Relaxed surfaces of La8Ni4Br7 (C2/m)

Miller indices refer to the conventional cell with roughly a = 29.7 Å, b = 4.0 Å, c = 8.8 Å, beta = 94.2°. A slab's termination, or an adsorbate's site, needn't be the most stable one. Unless it was free, the lattice is the bulk crystal's, which may come from another functional.

A (001) slab with H added as an adsorbate (28 Br, 1 H, 32 La and 16 Ni atoms, net moment 1.4 μB), relaxed in RPBE with the first 38 atoms held:
77
Lattice="8.2366 0 0 -2.0591 15.306 0 0 0 33.388" pbc="T T F"
Br 2.059 9.781 6.458
Br 6.177 9.781 6.458
Br 2.059 3.336 7.373
Br 6.177 3.336 7.373
La 2.059 12.717 7.598
La 6.177 12.717 7.598
La 0 9.416 8.796
La 4.118 9.416 8.796
La 2.059 0.657 8.852
La 6.177 0.657 8.852
Br 2.059 6.869 9.13
Br 6.177 6.869 9.13
Ni 0 12.574 9.385
Ni 4.118 12.574 9.385
La 0 3.914 9.848
La 4.118 3.914 9.848
Ni 2.059 14.336 10.023
Ni 6.177 14.336 10.023
Ni 0 1.388 11.031
Ni 4.118 1.388 11.031
La 2.059 11.85 11.171
La 6.177 11.85 11.171
Ni 2.059 3.17 11.708
Ni 6.177 3.17 11.708
Br 0 8.893 11.877
Br 4.118 8.893 11.877
La 2.059 6.332 12.21
La 6.177 6.332 12.21
La 0 15.154 12.252
La 4.118 15.154 12.252
La 0 3.055 13.622
La 4.118 3.055 13.622
Br 0 12.329 13.788
Br 4.118 12.329 13.788
Br 0 6.072 14.484
Br 4.118 6.072 14.484
Br 0 0.139 15.124
Br 4.118 0.139 15.124
Br 2.062 9.51 15.833
Br 6.18 9.505 15.833
Br 2.049 3.273 16.445
Br 6.191 3.272 16.443
La 2.048 12.543 16.664
La 6.167 12.536 16.657
La 2.06 0.461 18.029
La 6.18 0.461 18.027
La 0.008 9.279 18.116
La 4.123 9.282 18.115
Br 2.069 6.691 18.45
Br 6.189 6.692 18.452
Ni 0.002 12.436 18.541
Ni 4.122 12.431 18.542
La 0 3.886 19.04
La 4.12 3.85 19.038
Ni 2.056 14.234 19.225
Ni 6.173 14.217 19.215
Ni 0.015 1.305 20.128
Ni 4.136 1.31 20.154
La 2.074 11.776 20.441
La 6.196 11.773 20.44
Ni 2.095 3.054 20.817
Ni 6.165 3.055 20.818
H 0.014 5.382 20.875
Br 0.029 8.749 21.174
Br 4.142 8.723 21.179
La 2.063 6.262 21.515
La 6.205 6.264 21.517
La 0.022 15.078 21.538
La 4.141 15.077 21.538
La 0.021 3.01 22.637
La 4.14 2.985 22.718
Br 0.012 12.231 22.805
Br 4.138 12.225 22.801
Br 4.135 5.9 23.825
Br 0.019 5.908 23.88
Br 4.143 0.316 24.036
Br 0.024 0.383 24.034

A (001) slab with H added as an adsorbate (28 Br, 1 H, 32 La and 16 Ni atoms, net moment 0.9 μB), relaxed in RPBE with the first 38 atoms held:
77
Lattice="8.2366 0 0 -2.0591 15.306 0 0 0 33.388" pbc="T T F"
Br 0 0.257 6.835
Br 4.118 0.257 6.835
Br 0 5.887 7.123
Br 4.118 5.887 7.123
La 0 2.934 8.141
La 4.118 2.934 8.141
Br 0 12.145 8.139
Br 4.118 12.145 8.139
La 0 15.003 9.345
La 4.118 15.003 9.345
La 2.059 6.212 9.454
La 6.177 6.212 9.454
Br 0 8.703 9.797
Br 4.118 8.703 9.797
Ni 2.059 3.026 10.012
Ni 6.177 3.026 10.012
La 2.059 11.71 10.523
La 6.177 11.71 10.523
Ni 0 1.249 10.663
Ni 4.118 1.249 10.663
Ni 2.059 14.196 11.671
Ni 6.177 14.196 11.671
La 0 3.735 11.811
La 4.118 3.735 11.811
Ni 0 12.414 12.347
Ni 4.118 12.414 12.347
Br 2.059 6.691 12.517
Br 6.177 6.691 12.517
La 0 9.252 12.849
La 4.118 9.252 12.849
La 2.059 0.43 12.892
La 6.177 0.43 12.892
La 2.059 12.529 14.262
La 6.177 12.529 14.262
Br 2.059 3.256 14.427
Br 6.177 3.256 14.427
Br 2.059 9.512 15.124
Br 6.177 9.512 15.124
Br -0.009 0.14 15.807
Br 4.11 0.146 15.811
Br 0.039 6.085 16.521
Br 4.152 6.087 16.521
Br 0.027 12.271 17.048
Br 4.111 12.271 17.049
La -0.084 3.064 17.361
La 4.034 3.066 17.356
La 0 15.078 18.581
La 4.132 15.076 18.586
La 2.115 6.349 18.802
La 6.233 6.344 18.794
Br 0.049 8.917 19.125
Br 4.178 8.918 19.123
Ni 2.12 3.231 19.262
Ni 6.239 3.239 19.263
La 2.078 11.661 19.619
La 6.197 11.694 19.608
Ni 0.027 1.43 19.872
Ni 4.144 1.438 19.872
Ni 2.157 14.322 20.698
Ni 6.262 14.292 20.696
La 4.315 3.939 21.125
La 0.202 3.951 21.124
Ni 0.077 12.584 21.35
H 2.122 10.124 21.405
Ni 4.191 12.582 21.355
La 2.172 0.697 21.925
La 6.311 0.7 21.931
Br 2.114 6.872 21.892
Br 6.23 6.932 21.892
La 0.079 9.437 22.193
La 4.173 9.442 22.191
La 2.181 12.82 23.115
La 6.301 12.759 23.128
Br 2.255 3.276 23.58
Br 6.379 3.295 23.573
Br 6.249 9.896 24.494
Br 2.131 9.959 24.517

A (001) slab (28 Br, 32 La and 16 Ni atoms, net moment 0.5 μB), relaxed in RPBE with the first 38 atoms held:
76
Lattice="8.2366 0 0 -2.0591 15.306 0 0 0 33.388" pbc="T T F"
Br 2.059 9.781 6.458
Br 6.177 9.781 6.458
Br 2.059 3.336 7.373
Br 6.177 3.336 7.373
La 2.059 12.717 7.598
La 6.177 12.717 7.598
La 0 9.416 8.796
La 4.118 9.416 8.796
La 2.059 0.657 8.852
La 6.177 0.657 8.852
Br 2.059 6.869 9.13
Br 6.177 6.869 9.13
Ni 0 12.574 9.385
Ni 4.118 12.574 9.385
La 0 3.914 9.848
La 4.118 3.914 9.848
Ni 2.059 14.336 10.023
Ni 6.177 14.336 10.023
Ni 0 1.388 11.031
Ni 4.118 1.388 11.031
La 2.059 11.85 11.171
La 6.177 11.85 11.171
Ni 2.059 3.17 11.708
Ni 6.177 3.17 11.708
Br 0 8.893 11.877
Br 4.118 8.893 11.877
La 2.059 6.332 12.21
La 6.177 6.332 12.21
La 0 15.154 12.252
La 4.118 15.154 12.252
La 0 3.055 13.622
La 4.118 3.055 13.622
Br 0 12.329 13.788
Br 4.118 12.329 13.788
Br 0 6.072 14.484
Br 4.118 6.072 14.484
Br 0 0.139 15.124
Br 4.118 0.139 15.124
Br 2.062 9.508 15.819
Br 6.182 9.508 15.819
Br 2.062 3.268 16.428
Br 6.177 3.268 16.428
La 2.053 12.535 16.66
La 6.171 12.535 16.657
La 2.065 0.459 18.036
La 6.18 0.46 18.035
La 0.006 9.263 18.099
La 4.125 9.264 18.097
Br 2.065 6.69 18.426
Br 6.185 6.69 18.426
Ni 0.008 12.426 18.539
Ni 4.128 12.426 18.539
La 0 3.828 19.026
La 4.118 3.832 19.029
Ni 2.063 14.215 19.233
Ni 6.181 14.217 19.227
Ni 0.014 1.308 20.147
Ni 4.13 1.309 20.15
La 2.082 11.746 20.435
La 6.2 11.746 20.432
Ni 2.07 3.083 20.828
Ni 6.186 3.082 20.828
Br 4.126 8.723 21.149
Br 0.007 8.724 21.151
La 2.067 6.235 21.481
La 6.186 6.235 21.482
La 0.015 15.049 21.535
La 4.135 15.049 21.535
La 0.019 2.966 22.692
La 4.137 2.965 22.697
Br 0.022 12.2 22.795
Br 4.142 12.199 22.796
Br 0.01 5.884 23.806
Br 4.128 5.886 23.808
Br 0.017 0.303 24.03
Br 4.135 0.3 24.033

A (001) slab with CO added as an adsorbate (28 Br, 1 C, 32 La, 16 Ni and 1 O atoms, net moment 1.6 μB), relaxed in RPBE with the first 38 atoms held:
78
Lattice="8.2366 0 0 -2.0591 15.306 0 0 0 33.388" pbc="T T F"
Br 2.059 9.781 6.458
Br 6.177 9.781 6.458
Br 2.059 3.336 7.373
Br 6.177 3.336 7.373
La 2.059 12.717 7.598
La 6.177 12.717 7.598
La 0 9.416 8.796
La 4.118 9.416 8.796
La 2.059 0.657 8.852
La 6.177 0.657 8.852
Br 2.059 6.869 9.13
Br 6.177 6.869 9.13
Ni 0 12.574 9.385
Ni 4.118 12.574 9.385
La 0 3.914 9.848
La 4.118 3.914 9.848
Ni 2.059 14.336 10.023
Ni 6.177 14.336 10.023
Ni 0 1.388 11.031
Ni 4.118 1.388 11.031
La 2.059 11.85 11.171
La 6.177 11.85 11.171
Ni 2.059 3.17 11.708
Ni 6.177 3.17 11.708
Br 0 8.893 11.877
Br 4.118 8.893 11.877
La 2.059 6.332 12.21
La 6.177 6.332 12.21
La 0 15.154 12.252
La 4.118 15.154 12.252
La 0 3.055 13.622
La 4.118 3.055 13.622
Br 0 12.329 13.788
Br 4.118 12.329 13.788
Br 0 6.072 14.484
Br 4.118 6.072 14.484
Br 0 0.139 15.124
Br 4.118 0.139 15.124
Br 2.063 9.472 15.871
Br 6.18 9.466 15.867
Br 2.063 3.298 16.391
Br 6.179 3.282 16.354
La 2.047 12.507 16.632
La 6.18 12.508 16.631
La 2.061 0.449 18.004
La 6.182 0.453 17.999
La -0.005 9.288 18.162
La 4.127 9.286 18.164
Br 2.068 6.716 18.54
Ni 0.003 12.441 18.528
Ni 4.123 12.441 18.483
Br 6.168 6.67 18.578
La 0.053 3.915 19.033
La 4.074 3.907 19.023
Ni 2.051 14.162 19.18
Ni 6.19 14.164 19.182
Ni 0.081 1.26 19.983
Ni 4.051 1.254 19.983
Ni 6.181 2.769 20.295
La 2.084 11.838 20.456
La 6.176 11.832 20.458
Ni 2.069 2.671 20.682
Br -0.081 8.798 21.19
Br 4.153 8.861 21.211
La 2.051 6.504 21.645
La 0.008 15.1 21.576
La 6.182 6.027 21.666
La 6.188 0.18 21.76
C 6.184 2.9 22.135
Br 0.015 12.244 22.821
Br 4.13 12.511 22.761
La 0.19 3.189 22.9
La 3.944 3.173 22.906
O 6.181 4.075 23.007
Br 0.182 6.183 23.996
Br 3.931 6.169 23.989
Br 0.123 0.431 24.11
Br 4.013 0.422 24.116

A (001) slab with CO added as an adsorbate (28 Br, 1 C, 32 La, 16 Ni and 1 O atoms, net moment 1.6 μB), relaxed in RPBE with the first 38 atoms held:
78
Lattice="8.2366 0 0 -2.0591 15.306 0 0 0 33.388" pbc="T T F"
Br 0 0.257 6.835
Br 4.118 0.257 6.835
Br 0 5.887 7.123
Br 4.118 5.887 7.123
La 0 2.934 8.141
La 4.118 2.934 8.141
Br 0 12.145 8.139
Br 4.118 12.145 8.139
La 0 15.003 9.345
La 4.118 15.003 9.345
La 2.059 6.212 9.454
La 6.177 6.212 9.454
Br 0 8.703 9.797
Br 4.118 8.703 9.797
Ni 2.059 3.026 10.012
Ni 6.177 3.026 10.012
La 2.059 11.71 10.523
La 6.177 11.71 10.523
Ni 0 1.249 10.663
Ni 4.118 1.249 10.663
Ni 2.059 14.196 11.671
Ni 6.177 14.196 11.671
La 0 3.735 11.811
La 4.118 3.735 11.811
Ni 0 12.414 12.347
Ni 4.118 12.414 12.347
Br 2.059 6.691 12.517
Br 6.177 6.691 12.517
La 0 9.252 12.849
La 4.118 9.252 12.849
La 2.059 0.43 12.892
La 6.177 0.43 12.892
La 2.059 12.529 14.262
La 6.177 12.529 14.262
Br 2.059 3.256 14.427
Br 6.177 3.256 14.427
Br 2.059 9.512 15.124
Br 6.177 9.512 15.124
Br 0.001 0.138 15.798
Br 4.129 0.138 15.767
Br 4.085 6.046 16.413
Br -0.02 6.052 16.43
Br 4.119 12.312 17.018
Br -0.017 12.35 16.994
La 0.044 3.025 17.297
La 4.171 3.035 17.27
La 2.026 6.33 18.699
La 6.137 6.316 18.687
La 4.085 15.061 18.741
La -0.076 15.12 18.783
Br 4.123 8.835 19.02
Br 0.035 8.895 19.054
Ni 1.967 3.162 19.163
Ni 6.095 3.171 19.193
La 2.018 11.711 19.555
La 6.245 11.694 19.581
Ni 4.089 1.474 19.816
Ni -0.076 1.449 19.899
Ni 1.906 14.369 20.728
Ni 5.946 14.216 20.857
La 3.86 3.883 21.038
La -0.19 3.926 21.062
Ni 4.187 12.271 21.202
Ni 0.08 12.515 21.34
Br 6.261 6.898 21.7
Br 2.092 6.818 21.78
La 0.124 9.419 22.133
La 4.183 9.369 22.081
La 6.061 0.842 22.216
La 1.608 0.461 22.338
La 2.473 12.868 23.108
C 5.771 14.791 23.167
La 6.269 12.44 23.379
Br 1.857 3.325 23.491
Br 5.905 3.592 23.519
O 4.581 14.23 23.707
Br 2.201 9.988 24.418
Br 6.313 9.468 24.503

A (001) slab with CO added as an adsorbate (28 Br, 1 C, 32 La, 16 Ni and 1 O atoms, net moment 1 μB), relaxed in RPBE with the first 38 atoms held:
78
Lattice="8.2366 0 0 -2.0591 15.306 0 0 0 33.388" pbc="T T F"
Br 2.059 9.781 6.458
Br 6.177 9.781 6.458
Br 2.059 3.336 7.373
Br 6.177 3.336 7.373
La 2.059 12.717 7.598
La 6.177 12.717 7.598
La 0 9.416 8.796
La 4.118 9.416 8.796
La 2.059 0.657 8.852
La 6.177 0.657 8.852
Br 2.059 6.869 9.13
Br 6.177 6.869 9.13
Ni 0 12.574 9.385
Ni 4.118 12.574 9.385
La 0 3.914 9.848
La 4.118 3.914 9.848
Ni 2.059 14.336 10.023
Ni 6.177 14.336 10.023
Ni 0 1.388 11.031
Ni 4.118 1.388 11.031
La 2.059 11.85 11.171
La 6.177 11.85 11.171
Ni 2.059 3.17 11.708
Ni 6.177 3.17 11.708
Br 0 8.893 11.877
Br 4.118 8.893 11.877
La 2.059 6.332 12.21
La 6.177 6.332 12.21
La 0 15.154 12.252
La 4.118 15.154 12.252
La 0 3.055 13.622
La 4.118 3.055 13.622
Br 0 12.329 13.788
Br 4.118 12.329 13.788
Br 0 6.072 14.484
Br 4.118 6.072 14.484
Br 0 0.139 15.124
Br 4.118 0.139 15.124
Br 2.06 9.458 15.795
Br 6.187 9.464 15.79
Br 2.062 3.269 16.445
Br 6.18 3.296 16.551
La 2.052 12.49 16.612
La 6.165 12.492 16.613
La 2.059 0.37 17.973
La 6.18 0.399 17.988
La 0.004 9.267 18.081
La 4.13 9.26 18.073
Br 6.189 6.709 18.496
Ni 0.009 12.415 18.501
Ni 4.126 12.398 18.494
Br 2.067 6.732 18.553
La 0.069 3.901 19.112
La 4.058 3.907 19.107
Ni 2.088 14.133 19.175
Ni 6.146 14.13 19.175
Ni -0.122 1.225 20.072
Ni 4.266 1.23 20.068
La 2.09 11.75 20.412
La 6.196 11.744 20.419
Ni 2.072 2.357 20.48
Ni 6.189 2.957 20.754
C 2.067 4.167 21.072
Br 4.192 8.866 21.146
Br -0.06 8.861 21.15
La 6.189 6.351 21.584
La 0.017 15.018 21.555
La 4.135 15.07 21.576
La 2.071 6.519 21.729
O 2.073 4.342 22.588
La 0.079 3.112 22.672
La 4.071 3.115 22.666
Br 0.028 12.212 22.813
Br 4.139 12.236 22.802
Br -0.171 6.152 23.944
Br 4.313 6.157 23.943
Br -0.01 0.46 24.041
Br 4.153 0.464 24.038
